Relaxed surfaces of MgSO4 (Cmcm)

Miller indices refer to the conventional cell with roughly a = 5.2 Å, b = 7.9 Å, c = 6.5 Å. A slab's termination, or an adsorbate's site, needn't be the most stable one. Unless it was free, the lattice is the bulk crystal's, which may come from another functional.

A (011) slab (10 Mg, 40 O and 10 S atoms), relaxed in r2SCAN:
60
Lattice="5.1839 0 0 0 10.2068 0 0 0 26.4479" pbc="T T F"
O 0 4.603 6.99
O 1.203 1.792 7.216
O 3.981 1.792 7.216
O 0 9.901 7.265
S 0 1.121 7.717
Mg 2.592 2.855 8.151
S 0 4.946 8.377
Mg 0 8.33 8.406
O 0 6.416 8.607
O 1.228 4.385 9.071
O 3.956 4.385 9.071
O 0 1.154 9.194
O 1.381 8.982 9.727
O 3.803 8.982 9.727
O 2.592 1.737 9.803
O 2.592 6.917 9.763
S 2.592 8.285 10.261
Mg 2.592 5.085 10.572
Mg 0 0.062 10.803
S 2.592 1.949 11.237
O 2.592 3.359 11.596
O 2.592 8.408 11.704
O 1.384 1.283 11.829
O 3.8 1.283 11.829
O 1.216 5.892 12.105
O 3.968 5.892 12.105
O 0 3.815 12.243
O 0 8.948 12.333
S 0 5.211 12.659
Mg 0 2.047 13.224
Mg 2.592 7.15 13.224
S 0 9.089 13.789
O 0 5.352 14.115
O 0 0.278 14.205
O 1.216 8.408 14.343
O 3.968 8.408 14.343
O 1.384 2.81 14.618
O 3.8 2.81 14.618
O 2.592 5.892 14.744
O 2.592 0.735 14.852
S 2.592 2.145 15.211
Mg 0 4.032 15.645
Mg 2.592 9.215 15.876
S 2.592 6.015 16.187
O 2.592 2.356 16.645
O 1.381 5.318 16.721
O 3.803 5.318 16.721
O 2.592 7.383 16.685
O 0 2.939 17.254
O 1.228 9.915 17.377
O 3.956 9.915 17.377
O 0 7.884 17.841
Mg 0 5.97 18.042
S 0 9.354 18.071
Mg 2.592 1.238 18.297
S 0 2.972 18.731
O 1.203 2.302 19.232
O 3.981 2.302 19.232
O 0 4.399 19.183
O 0 9.698 19.458
